Relaxed structures from a DFT study of gaseous Si(OMe)(OEt); name: ethoxo(methoxo)silicon

They can include metastable forms and fragments. An ion may have rearranged or come apart. Learned potentials proposed many of the starting structures.

The neutral form of Si(OMe)(OEt) (3 C, 8 H, 2 O and 1 Si atoms, singlet), relaxed in ωB97X-D3(BJ):
14
pbc="F F F"
Si 1.188 0.498 1.301
C 0.862 -2.184 1.344
O 0.658 -0.948 0.68
H -0.111 -2.659 1.547
H 1.397 -2.055 2.303
H 1.454 -2.855 0.701
C -1.455 1.257 -0.922
C 0.052 1.273 -1.112
O 0.722 1.534 0.123
H -1.75 0.434 -0.253
H -1.802 2.206 -0.487
H -1.961 1.112 -1.891
H 0.398 0.313 -1.526
H 0.348 2.074 -1.808

The cation of Si(OMe)(OEt) (3 C, 8 H, 2 O and 1 Si atoms, charge +1, doublet), relaxed in ωB97X-D3(BJ):
14
pbc="F F F"
Si -0.081 0.652 0
C 0.449 3.407 -0.438
O 0.641 1.968 -0.448
H 1.286 3.839 0.124
H -0.509 3.663 0.033
H 0.471 3.741 -1.482
C -0.965 -2.3 0.636
C 0.364 -2.113 -0.058
O 0.66 -0.698 -0.301
H -1.796 -1.913 0.022
H -0.974 -1.81 1.624
H -1.148 -3.372 0.799
H 1.209 -2.481 0.539
H 0.393 -2.584 -1.05

The anion of Si(OMe)(OEt) (3 C, 8 H, 2 O and 1 Si atoms, charge -1, doublet), relaxed in ωB97X-D3(BJ):
14
pbc="F F F"
Si -0.493 1.724 0.955
C -0.852 1.845 -1.747
O -0.525 2.522 -0.565
H -1.775 1.237 -1.631
H -0.046 1.159 -2.068
H -1.026 2.582 -2.556
C 0.61 -2.076 0.616
C 0.579 -0.728 1.328
O 0.352 0.299 0.41
H 1.391 -2.08 -0.163
H -0.359 -2.267 0.126
H 0.816 -2.9 1.323
H -0.212 -0.748 2.109
H 1.541 -0.569 1.863
